Relaxed point defects in Cd3O10Mg7 (P4/mmm)

Each is one defect in a periodic cell, named by the atoms that it adds and removes. Nearby atoms may have rearranged, and its site needn't be the most stable one. Unless it was free, the lattice is the bulk crystal's, which may come from another functional.

One interstitial Cd atom (Cd25Mg56O80, charge +2), relaxed in r2SCAN:
161
Lattice="6.2311 6.2311 0 -6.2311 6.2311 0 0 0 21.9707" pbc="T T T"
O -1.54 1.589 0.025
O -1.595 4.647 0.002
Cd 0.01 6.268 0.13
Cd 3.102 6.269 0.1
O -1.578 7.829 0.089
O 1.561 4.675 0.214
O 1.565 7.956 0.306
Cd 1.594 10.28 1.589
Cd 1.567 1.781 2.047
O -6.188 6.25 2.04
O -3.19 6.226 2.1
Cd -1.556 1.582 2.501
Cd -1.605 4.67 2.521
Cd -1.56 7.815 2.526
Cd -1.512 10.898 2.492
Cd 1.559 4.679 2.6
O -0.053 6.222 2.702
O 3.171 6.218 2.716
Cd 1.558 7.734 2.707
O -0.011 3.101 2.804
O -3.1 9.337 2.817
O -3.137 3.153 2.87
O 0.045 9.414 2.863
Cd -4.741 5.733 3.516
Mg -0.012 3.126 4.878
O 1.561 4.646 4.932
O -1.565 4.742 4.945
O 4.703 4.751 4.943
Mg 0.028 6.214 4.92
Mg 3.08 6.216 4.916
O -4.696 7.577 4.912
O -1.545 7.799 4.945
Mg 0.019 9.346 4.936
Mg 3.119 9.338 4.938
Mg -3.093 9.36 4.879
O 1.551 7.719 4.973
O 4.643 7.815 4.955
O 1.594 10.719 5.119
Mg -2.855 6.312 5.172
Mg 5.932 6.355 5.203
O 0.006 3.095 6.929
O -3.12 9.326 6.925
O -3.095 3.104 6.987
Mg -1.522 4.649 7.008
Mg 4.642 4.643 7.008
Mg 1.559 4.66 6.965
O -0.003 6.219 6.961
O 3.121 6.22 6.959
Mg -4.672 7.773 6.997
Mg -1.503 7.83 7.019
Mg 1.556 7.769 6.988
Mg 4.607 7.845 7.032
O -0.019 9.335 6.98
O -3.097 6.236 7.051
O 6.218 6.23 7.062
Mg 1.561 10.891 7.058
O -1.563 1.566 9.011
O 1.56 1.57 9.001
Mg -3.117 3.117 9.019
Mg 0.013 3.11 8.999
Mg 3.106 3.108 8.998
O -1.54 4.662 9.001
O 1.559 4.662 8.976
O 4.656 4.659 9.001
Mg -3.1 6.239 9.032
Mg 0.007 6.223 8.998
Mg 3.11 6.221 8.998
Mg 6.217 6.238 9.035
O -1.551 7.796 9.006
O 1.558 7.782 8.991
Mg -0.001 9.344 9.015
O 1.559 10.894 9.024
O -0.002 0.004 11.022
Mg -1.56 1.566 11.017
Mg 1.559 1.569 11.018
O -3.114 3.118 11.019
O 0.006 3.118 11.014
O 3.112 3.117 11.014
Mg -4.673 4.674 11.024
Mg -1.548 4.67 11.014
Mg 1.559 4.67 11.004
Mg 4.664 4.669 11.014
O -3.111 6.236 11.022
O 0.005 6.23 11.008
O 3.112 6.23 11.008
Mg -1.554 7.797 11.015
Mg 1.558 7.789 11.008
O -0.001 9.348 11.017
Mg -0.002 0.009 13.022
O -1.554 1.567 13.03
O 1.559 1.567 13.037
Mg -3.111 3.121 13.019
Mg 0.005 3.124 13.022
Mg 3.113 3.124 13.022
O -4.672 4.68 13.032
O -1.555 4.676 13.028
O 1.559 4.673 13.025
O 4.672 4.676 13.029
Mg -3.111 6.241 13.021
Mg 0.004 6.234 13.007
Mg 3.114 6.234 13.008
O -1.56 7.798 13.029
O 1.559 7.797 13.021
Mg -0.002 9.352 13.019
Mg -1.551 1.569 15.017
Mg 1.559 1.573 15.029
Mg -4.673 4.686 15.012
Mg -1.554 4.681 15.017
Mg 1.56 4.677 15.017
Mg 4.671 4.682 15.019
O 0.007 6.235 15.019
O 3.11 6.235 15.025
Mg -1.564 7.801 15.016
Mg 1.56 7.798 15.005
O -0.006 0.013 15.052
O -3.108 3.119 15.053
O 0.004 3.133 15.067
O 3.113 3.132 15.068
O -3.107 6.244 15.052
O -0.006 9.349 15.052
Mg -3.097 3.121 17.047
O -4.672 4.673 17.007
Mg 0.002 6.236 16.974
Mg 3.115 6.237 16.991
O 1.554 7.741 17.046
Mg -0.016 9.351 17.047
Mg -0.01 0.02 17.052
O 1.56 1.588 17.055
Mg 0.005 3.14 17.078
Mg 3.112 3.139 17.079
O -1.518 4.709 17.061
O 1.555 4.737 17.094
O 4.638 4.703 17.06
Mg -3.103 6.251 17.052
O -1.526 7.774 17.052
O 4.647 7.779 17.05
O -0.009 0.012 19.213
O -3.104 3.111 19.164
Cd -4.672 4.696 19.219
O -3.103 6.244 19.224
O -0.011 9.34 19.179
Cd -1.547 1.548 19.323
Cd 1.558 1.574 19.33
O 3.123 3.147 19.272
O -0.007 3.15 19.277
Cd 4.651 4.72 19.349
Cd -1.564 7.777 19.324
Cd 1.554 7.763 19.285
Cd -1.53 4.724 19.352
Cd 1.554 4.721 19.397
O 0.01 6.273 19.726
O 3.103 6.269 19.66
Cd -0.063 9.269 21.488
Cd 3.181 9.274 21.461
O 1.56 10.876 21.502
O 1.56 1.617 21.702
Cd 3.129 3.176 21.737
Cd 6.213 6.244 21.724
Cd -0.013 3.178 21.763
Cd -3.091 6.249 21.758
O -1.529 10.883 21.938

O in place of one Mg atom (Cd24Mg55O81, charge -2), loosely relaxed in r2SCAN:
160
Lattice="6.2311 6.2311 0 -6.2311 6.2311 0 0 0 21.9707" pbc="T T T"
Cd -3.099 9.34 0.019
O 1.562 4.672 0.067
Cd 0.002 6.227 0.09
Cd -3.117 3.119 0.206
Cd 3.159 6.228 0.209
Cd 0.011 9.385 0.22
O -0.035 12.398 1.947
O -3.079 6.156 2.183
Cd -4.688 7.745 2.292
Cd -1.552 4.63 2.512
Cd 1.561 4.641 2.61
Cd -1.595 7.748 2.586
Cd 1.566 7.786 2.611
O -3.111 9.324 2.599
O 3.122 9.317 2.556
Cd -1.449 1.456 2.738
O 0.007 3.086 2.701
O -0.001 6.22 2.652
O 3.124 6.221 2.657
O 0.004 9.335 2.656
Cd -1.511 10.928 2.671
Cd -4.721 4.792 2.773
O -4.702 6.953 4.387
Mg -0.126 3.157 4.882
O -1.539 4.699 4.906
O 1.539 4.759 4.927
Mg 0.023 6.239 4.892
Mg 3.157 6.215 4.901
O -1.612 7.72 4.906
O 1.512 7.746 4.927
O 4.515 7.908 4.928
Mg 3.08 9.258 4.925
Mg -3.074 9.381 4.89
Mg 0.011 9.391 4.886
O 1.706 10.637 4.928
O -1.667 10.77 4.906
Mg -3.04 6.072 4.962
O 1.526 2.051 5.051
Mg 1.565 4.656 6.937
Mg 4.724 4.734 6.907
O -3.157 6.229 6.949
O -0.029 6.239 6.95
O 3.124 6.229 6.947
Mg 4.721 7.727 6.915
Mg -1.589 7.809 6.939
Mg 1.557 7.795 6.945
O -0.023 9.348 6.933
Mg 1.471 10.962 6.899
Mg 1.463 1.497 6.962
O -0.051 3.146 6.965
O 3.122 3.129 6.966
Mg -1.573 4.634 6.967
O 3.109 9.333 6.978
O 6.222 6.238 7.062
O 1.547 1.57 8.997
Mg -0.025 3.114 8.976
Mg 3.108 3.124 8.96
O -1.581 4.685 8.992
O 1.54 4.681 8.979
O 4.658 4.668 8.995
Mg -3.143 6.223 8.972
Mg -0.018 6.235 8.961
Mg 3.115 6.229 8.965
Mg 6.208 6.222 9.014
O -1.575 7.785 8.979
O 1.536 7.784 8.98
O 4.654 7.792 8.998
Mg 3.093 9.341 8.965
Mg -0.018 9.359 8.96
O 1.545 10.895 8.991
Mg 1.548 1.564 11.006
O -0.016 3.12 11.01
O 3.102 3.117 11.007
Mg -1.576 4.676 11.004
Mg 1.541 4.675 10.998
Mg 4.653 4.665 11.007
O -3.132 6.231 11.009
O -0.016 6.231 11.004
O 3.098 6.228 11.008
O 6.217 6.229 11.023
Mg -1.574 7.787 10.997
Mg 1.539 7.785 10.998
Mg 4.65 7.792 11.007
O -0.016 9.342 11.004
O 3.098 9.344 11.011
Mg 1.545 10.895 11.006
O 1.545 1.558 13.026
Mg -0.014 3.117 13.038
Mg 3.1 3.114 13.038
O -1.572 4.672 13.026
O 1.544 4.672 13.025
O 4.657 4.668 13.027
Mg -3.128 6.229 13.037
Mg -0.015 6.228 13.036
Mg 3.098 6.227 13.039
Mg 6.216 6.228 13.04
O -1.572 7.786 13.024
O 1.542 7.784 13.023
O 4.658 7.787 13.026
Mg -0.016 9.34 13.036
Mg 3.1 9.343 13.04
O 1.545 10.899 13.027
O -3.125 6.228 15.049
O 6.219 6.228 15.048
O -0.014 9.339 15.05
Mg 1.547 1.556 15.06
O -0.011 3.115 15.052
O 3.103 3.111 15.053
Mg -1.565 4.674 15.064
Mg 1.541 4.67 15.066
Mg 4.657 4.668 15.061
O -0.012 6.226 15.054
O 3.101 6.225 15.054
Mg -1.571 7.78 15.063
Mg 1.541 7.778 15.06
Mg 4.664 7.785 15.059
O 3.104 9.342 15.053
Mg 1.546 10.903 15.059
O -1.552 1.553 17.049
O -4.681 4.686 17.045
O 4.661 4.67 17.049
O 1.549 1.552 17.05
Mg -0.009 3.125 17.129
Mg 3.108 3.117 17.126
O -1.559 4.677 17.06
O 1.542 4.662 17.066
Mg -3.108 6.226 17.123
Mg 0.002 6.234 17.145
Mg 3.086 6.231 17.13
Mg 6.213 6.224 17.114
O -1.576 7.776 17.061
O 1.544 7.775 17.053
Mg -0.006 9.32 17.117
Mg 3.101 9.329 17.112
O 3.104 3.109 19.237
O 3.095 6.224 19.212
O 6.225 6.23 19.241
O -0.007 9.325 19.176
O 3.113 9.335 19.157
O 0.006 3.118 19.268
O -3.108 6.232 19.272
O 0.003 6.225 19.276
Cd -1.568 4.655 19.443
Cd -4.672 7.787 19.385
Cd 4.641 7.788 19.424
Cd -1.567 10.888 19.417
Cd 1.556 10.867 19.393
Cd 1.563 4.68 19.492
Cd -1.545 7.796 19.475
Cd 1.562 7.799 19.53
O 1.573 10.839 21.706
Cd -0.002 12.438 21.714
O 1.576 1.582 21.813
O 4.637 7.806 21.783
O -1.589 10.871 21.775
Cd -0.006 3.089 21.92
O -1.521 4.649 21.863
Cd -3.115 6.199 21.858
O -1.521 7.8 21.918
O 1.558 7.77 21.965

O in place of one Mg atom (Cd24Mg55O81, charge -4), loosely relaxed in r2SCAN:
160
Lattice="6.2311 6.2311 0 -6.2311 6.2311 0 0 0 21.9707" pbc="T T T"
O -1.545 4.688 0.016
O 1.545 4.689 0.017
O -1.544 7.774 0.017
O 1.545 7.774 0.017
Cd 0 3.019 0.239
Cd -3.115 3.116 0.221
Cd 3.115 3.116 0.22
Cd -3.214 6.231 0.237
Cd 0 6.23 0.181
Cd 3.217 6.23 0.239
Cd 0 9.445 0.24
O 6.227 6.228 1.483
O -3.115 3.115 2.571
O 3.116 3.116 2.57
Cd -1.574 4.656 2.641
Cd 1.575 4.655 2.641
Cd -1.577 7.806 2.641
Cd 1.576 7.806 2.641
O 0 3.124 2.664
O -3.109 6.231 2.668
O 0 6.232 2.685
O 3.109 6.232 2.67
O 0.001 9.339 2.668
Cd -1.414 1.417 2.766
Cd 1.415 1.417 2.765
Cd -4.816 4.817 2.766
Cd 4.817 4.816 2.767
O 0.002 0.003 3.859
Mg 0.004 3.025 4.915
Mg -3.116 3.115 4.944
Mg 3.116 3.115 4.942
Mg -3.209 6.229 4.915
Mg 0 6.23 4.909
Mg 3.209 6.235 4.917
Mg -0.002 9.436 4.918
O -1.753 1.756 4.998
O -4.477 4.477 4.998
O 4.474 4.48 4.997
O -1.522 4.707 4.952
O 1.525 4.711 4.952
O -1.521 7.753 4.951
O 1.519 7.755 4.951
O -4.475 7.983 4.998
Mg -1.498 1.497 6.923
Mg 1.498 1.497 6.923
Mg -4.733 4.733 6.924
Mg -1.578 4.655 6.94
Mg 1.579 4.653 6.94
Mg -1.578 7.81 6.94
Mg 1.579 7.809 6.94
Mg -1.497 10.963 6.922
O -3.115 3.116 7.024
O -0.001 3.104 6.973
O 3.117 3.116 7.023
O -3.126 6.232 6.974
O 0.001 6.231 6.98
O 3.126 6.23 6.976
O 0.002 9.357 6.975
O 0 0 7.102
Mg 0.001 0 9.027
O -1.561 1.561 9.014
O 1.562 1.561 9.015
Mg -3.115 3.116 8.972
Mg 0.001 3.104 8.964
Mg 3.117 3.116 8.97
O -4.67 4.67 9.015
O -1.552 4.678 8.995
O 1.553 4.678 8.996
O 4.671 4.67 9.014
Mg -3.127 6.231 8.965
Mg 0.001 6.231 8.96
Mg 3.128 6.231 8.966
O -1.552 7.784 8.995
O 1.554 7.784 8.995
Mg 0.001 9.358 8.966
O 0.001 0 11.032
Mg -1.563 1.564 11.004
Mg 1.564 1.564 11.005
O -3.115 3.116 11.009
O 0.001 3.119 11.004
O 3.116 3.115 11.007
Mg -4.667 4.668 11.005
Mg -1.554 4.676 10.993
Mg 1.556 4.676 10.993
Mg 4.668 4.667 11.004
O -3.111 6.231 11.004
O 0.001 6.231 11.003
O 3.112 6.231 11.005
Mg -1.554 7.786 10.993
Mg 1.556 7.786 10.993
O 0.001 9.343 11.005
Mg 0.001 0 13.035
O -1.56 1.56 13.009
O 1.561 1.56 13.009
Mg -3.115 3.115 13.028
Mg 0.001 3.121 13.025
Mg 3.116 3.115 13.027
O -4.67 4.671 13.009
O -1.556 4.674 13.004
O 1.557 4.675 13.005
O 4.671 4.67 13.009
Mg -3.109 6.231 13.025
Mg 0.001 6.231 13.026
Mg 3.111 6.231 13.026
O -1.556 7.787 13.004
O 1.557 7.787 13.004
Mg 0.001 9.341 13.026
O 0.001 0 15.014
Mg -1.559 1.559 15.046
Mg 1.56 1.559 15.047
O -3.115 3.115 15.017
O 0 3.121 15.014
O 3.116 3.115 15.016
Mg -4.671 4.671 15.046
Mg 4.672 4.671 15.046
O -3.11 6.231 15.014
O 0 6.231 15.018
O 3.111 6.231 15.014
O 0.001 9.341 15.015
Mg -1.548 4.683 15.052
Mg 1.549 4.683 15.052
Mg -1.548 7.779 15.052
Mg 1.549 7.779 15.052
O -1.552 1.552 17.003
O 1.553 1.552 17.004
O -4.678 4.679 17.003
O -1.55 4.681 17.02
O 1.55 4.681 17.02
O 4.68 4.678 17.003
O -1.55 7.78 17.02
O 1.551 7.78 17.019
Mg 0.001 0 17.084
Mg -3.115 3.115 17.095
Mg 3.116 3.115 17.094
Mg 0.001 3.162 17.115
Mg -3.069 6.231 17.115
Mg 3.069 6.231 17.115
Mg 0.001 9.299 17.115
Mg 0.001 6.231 17.167
O 0.001 0 19.134
O -3.115 3.115 19.1
O 3.116 3.115 19.1
O 0.001 3.148 19.158
O -3.084 6.231 19.159
O 0 6.231 19.244
O 3.084 6.231 19.159
O 0.001 9.313 19.157
Cd -1.584 1.584 19.361
Cd 1.584 1.584 19.363
Cd -4.647 4.646 19.363
Cd -1.584 10.877 19.361
Cd -1.567 4.663 19.576
Cd 1.568 4.663 19.577
Cd -1.567 7.799 19.577
Cd 1.568 7.798 19.577
Cd 0 0 21.412
O -1.628 1.631 21.641
O 1.628 1.63 21.643
O -1.628 10.831 21.64
O 1.628 10.832 21.642

O in place of one Mg atom (Cd24Mg55O81, charge -3, atomic moments summing to 0.9 μB), loosely relaxed in r2SCAN:
160
Lattice="6.2311 6.2311 0 -6.2311 6.2311 0 0 0 21.9707" pbc="T T T"
O -1.547 4.684 0.012
O 1.548 4.685 0.012
O -1.547 7.778 0.012
O 1.548 7.778 0.012
Cd 0 6.231 0.123
Cd 0 3.045 0.201
Cd -3.115 3.115 0.172
Cd 3.116 3.116 0.172
Cd -3.186 6.231 0.2
Cd 3.187 6.231 0.201
Cd 0 9.417 0.203
O 6.23 6.229 1.614
O -3.115 3.115 2.523
O 3.116 3.116 2.523
O 0 3.11 2.636
Cd -1.572 4.659 2.635
Cd 1.573 4.659 2.635
O -3.12 6.231 2.636
O 3.121 6.231 2.637
Cd -1.572 7.803 2.635
Cd 1.573 7.803 2.635
O 0 9.352 2.637
Cd -1.459 1.46 2.728
Cd 1.46 1.46 2.727
Cd -4.771 4.772 2.728
Cd 4.772 4.772 2.729
O 0 6.231 2.653
O 0.002 0.002 3.804
Mg 0.001 3.033 4.919
O -1.525 4.705 4.932
O 1.526 4.706 4.932
Mg -3.201 6.231 4.919
Mg 0 6.231 4.911
Mg 3.201 6.232 4.919
O -1.524 7.757 4.932
O 1.525 7.757 4.932
Mg 0 9.428 4.919
O -1.741 1.74 4.964
Mg -3.115 3.115 4.951
Mg 3.116 3.115 4.951
O -4.489 4.491 4.964
O 4.49 4.491 4.964
O -4.489 7.971 4.964
Mg -1.501 1.501 6.92
Mg 1.502 1.502 6.92
Mg -4.729 4.73 6.919
Mg -1.574 4.657 6.94
Mg 1.575 4.656 6.94
Mg 4.73 4.729 6.919
Mg -1.574 7.805 6.94
Mg 1.576 7.805 6.94
O -3.115 3.116 7.007
O 0 3.104 6.962
O 3.116 3.116 7.007
O -3.126 6.231 6.962
O 0 6.231 6.968
O 3.127 6.231 6.962
O 0.001 9.358 6.962
O 0 0 7.067
Mg 0 0 9.009
O -1.562 1.562 9.004
O 1.562 1.562 9.005
Mg -3.115 3.116 8.97
Mg 0 3.105 8.967
Mg 3.116 3.115 8.969
O -4.669 4.669 9.004
O -1.552 4.679 8.989
O 1.553 4.678 8.99
O 4.67 4.669 9.004
Mg -3.126 6.231 8.967
Mg 0.001 6.231 8.963
Mg 3.127 6.231 8.967
O -1.552 7.784 8.989
O 1.553 7.784 8.989
Mg 0.001 9.357 8.967
O 0 0 11.021
Mg -1.563 1.564 11.005
Mg 1.564 1.563 11.005
O -3.115 3.116 11.01
O 0.001 3.119 11.008
O 3.116 3.115 11.01
Mg -4.667 4.668 11.005
Mg -1.554 4.676 10.997
Mg 1.556 4.676 10.997
Mg 4.668 4.668 11.005
O -3.111 6.231 11.008
O 0.001 6.231 11.006
O 3.112 6.231 11.008
Mg -1.554 7.786 10.997
Mg 1.556 7.786 10.997
O 0.001 9.343 11.008
Mg 0.001 0 13.032
O -1.56 1.56 13.018
O 1.561 1.56 13.018
Mg -3.115 3.115 13.034
Mg 0.001 3.121 13.033
Mg 3.116 3.115 13.034
O -4.671 4.671 13.018
O -1.556 4.674 13.016
O 1.557 4.674 13.016
O 4.672 4.671 13.018
Mg -3.11 6.231 13.033
Mg 0.001 6.231 13.033
Mg 3.111 6.231 13.033
O -1.556 7.787 13.016
O 1.557 7.787 13.016
Mg 0 9.341 13.033
O 0.001 0 15.028
O -3.115 3.115 15.036
O 0.001 3.121 15.034
O 3.116 3.115 15.036
O -3.109 6.231 15.034
O 0 6.231 15.038
O 3.11 6.231 15.034
O 0.001 9.34 15.035
Mg -1.559 1.56 15.054
Mg 1.561 1.56 15.054
Mg -4.67 4.671 15.054
Mg -1.55 4.681 15.061
Mg 1.551 4.681 15.061
Mg 4.672 4.671 15.054
Mg -1.55 7.781 15.061
Mg 1.551 7.781 15.061
O -1.554 1.554 17.026
O 1.555 1.554 17.026
O -4.676 4.677 17.026
O -1.55 4.681 17.046
O 1.551 4.681 17.046
O 4.677 4.677 17.026
O -1.55 7.781 17.046
O 1.551 7.781 17.046
Mg 0.001 0 17.092
Mg -3.115 3.115 17.104
Mg 3.116 3.115 17.104
Mg 0 3.152 17.121
Mg -3.079 6.231 17.121
Mg 3.079 6.231 17.121
Mg 0 9.31 17.121
Mg 0 6.231 17.161
O -3.115 3.115 19.139
O 3.116 3.115 19.139
O 0.001 0 19.168
O 0 3.141 19.19
O -3.091 6.231 19.193
O 3.091 6.231 19.192
O 0 9.321 19.19
O 0 6.231 19.278
Cd -1.579 1.579 19.378
Cd 1.579 1.579 19.378
Cd -4.652 4.651 19.378
Cd 4.652 4.651 19.378
Cd -1.567 4.663 19.543
Cd 1.567 4.664 19.543
Cd -1.567 7.798 19.543
Cd 1.567 7.798 19.543
Cd 0 0 21.496
O -1.608 1.609 21.685
O 1.609 1.609 21.686
O -4.622 4.621 21.685
O 4.623 4.622 21.684

O in place of one Cd atom (Cd23Mg56O81, charge -2), loosely relaxed in r2SCAN:
160
Lattice="6.2311 6.2311 0 -6.2311 6.2311 0 0 0 21.9707" pbc="T T T"
Cd -3.106 3.135 0.026
Cd 0.016 3.069 0.018
O -4.606 4.626 0.045
Cd -3.178 6.242 0.023
Cd 0.018 6.241 0.035
O -1.605 1.654 0.056
O -1.635 10.745 0.529
Cd -1.518 1.527 2.436
Cd 1.543 1.545 2.415
Cd 1.515 10.94 2.431
Cd -1.557 4.676 2.511
Cd 1.597 4.678 2.486
Cd -1.553 7.827 2.48
Cd 1.577 7.809 2.504
O -3.105 3.131 2.713
O 0.015 3.136 2.667
O -3.101 6.243 2.66
O 0.008 6.238 2.658
O 3.11 6.256 2.741
Cd -1.522 10.936 2.719
O -3.121 9.34 2.758
O 0.025 9.334 2.77
O 0.03 0.032 2.898
Mg -3.103 3.131 4.822
Mg 0.01 3.113 4.821
Mg -3.12 6.241 4.82
Mg 0.005 6.237 4.824
Mg 0.04 0.04 4.887
O -1.557 1.588 4.916
O 1.576 1.576 4.925
O -4.644 4.676 4.918
O -1.543 4.689 4.896
O 1.552 4.686 4.903
Mg 3.112 6.268 4.856
O -1.548 7.779 4.904
O 1.563 7.788 4.92
Mg -3.133 9.327 4.852
Mg 0.038 9.34 4.859
O 4.665 4.669 4.971
O 0.012 0.013 6.938
Mg -1.555 1.581 6.911
Mg 1.572 1.572 6.919
O -3.105 3.127 6.927
O 0.006 3.129 6.924
O 3.117 3.117 6.937
Mg -4.651 4.678 6.912
Mg -1.548 4.684 6.901
Mg 1.556 4.681 6.905
Mg 4.674 4.675 6.93
O -3.104 6.237 6.926
O 0.005 6.236 6.924
O 3.116 6.244 6.935
Mg -1.551 7.786 6.905
Mg 1.565 7.794 6.915
O 0.012 9.346 6.934
Mg 0.007 0.009 8.945
Mg -3.108 3.124 8.942
Mg 0.003 3.126 8.941
Mg 3.117 3.118 8.947
Mg -3.107 6.235 8.942
Mg 0.003 6.234 8.941
Mg 3.116 6.239 8.946
Mg 0.007 9.347 8.945
O -1.553 1.566 8.96
O 1.563 1.564 8.964
O -4.666 4.678 8.961
O -1.552 4.68 8.958
O 1.56 4.68 8.959
O 4.677 4.678 8.963
O -1.553 7.792 8.959
O 1.562 7.794 8.962
O 0.001 0.003 10.983
Mg -1.557 1.563 10.982
Mg 1.559 1.561 10.983
O -3.114 3.119 10.983
O 0.001 3.12 10.983
O 3.116 3.118 10.984
Mg -4.67 4.676 10.982
Mg -1.556 4.677 10.982
Mg 1.556 4.677 10.982
Mg 4.674 4.676 10.982
O -3.113 6.233 10.984
O 0.001 6.233 10.984
O 3.116 6.234 10.984
Mg -1.556 7.789 10.982
Mg 1.558 7.791 10.983
O 0.002 9.348 10.984
Mg -0.001 0.002 13.019
O -1.561 1.561 13.004
O 1.556 1.558 13.003
Mg -3.116 3.118 13.021
Mg -0.004 3.119 13.023
Mg 3.111 3.113 13.018
O -4.673 4.673 13.005
O -1.56 4.674 13.007
O 1.553 4.674 13.006
O 4.67 4.673 13.002
Mg -3.115 6.229 13.023
Mg -0.005 6.229 13.025
Mg 3.109 6.234 13.021
O -1.56 7.786 13.006
O 1.554 7.788 13.005
Mg -0.001 9.343 13.02
O -0.002 0.001 15.027
Mg 1.56 1.564 15.046
O -0.008 3.117 15.039
O 3.107 3.109 15.027
Mg 4.661 4.662 15.037
O -3.119 6.227 15.041
O -0.009 6.226 15.043
O 3.104 6.232 15.034
O -0.002 9.338 15.032
O 3.112 9.347 15.036
Mg -1.571 1.573 15.051
Mg -1.566 4.669 15.062
Mg 1.546 4.668 15.056
Mg -1.566 7.781 15.057
Mg 1.552 7.789 15.05
Mg 1.567 10.893 15.052
O 1.569 1.572 17.042
O 1.545 7.785 17.046
O 4.653 7.806 17.046
O -1.583 10.875 17.006
O 1.567 10.885 17.048
Mg 0.016 0.023 17.067
Mg -0.022 3.089 17.142
Mg 3.083 3.087 17.11
O -1.564 4.672 17.066
O 1.547 4.661 17.055
Mg -3.148 6.213 17.141
Mg -0.014 6.219 17.126
Mg 3.11 6.265 17.108
O -1.57 7.784 17.057
Mg 0.029 9.342 17.112
Mg -3.116 3.118 17.154
O 0.004 0.013 19.026
O -0.01 6.222 19.242
O 3.091 6.24 19.207
O 0.006 9.321 19.247
O -0.014 3.105 19.288
O 3.089 3.09 19.295
Cd 4.671 4.674 19.267
O -3.132 6.218 19.277
O 3.107 9.343 19.285
Cd 1.542 4.674 19.43
Cd -1.564 7.768 19.427
Cd 1.501 1.506 19.534
Cd -1.575 4.659 19.474
Cd 1.561 7.786 19.452
Cd 4.701 7.728 19.586
Cd 1.493 10.941 19.573
O 5.217 5.279 21.323
Cd -3.125 9.33 21.782
O 1.61 4.709 21.908
Cd 3.216 6.254 21.94
O -1.533 7.811 21.903
Cd 0.03 9.414 21.884
O 1.578 1.585 21.965
O -1.513 4.721 21.954
O 1.548 7.764 21.964
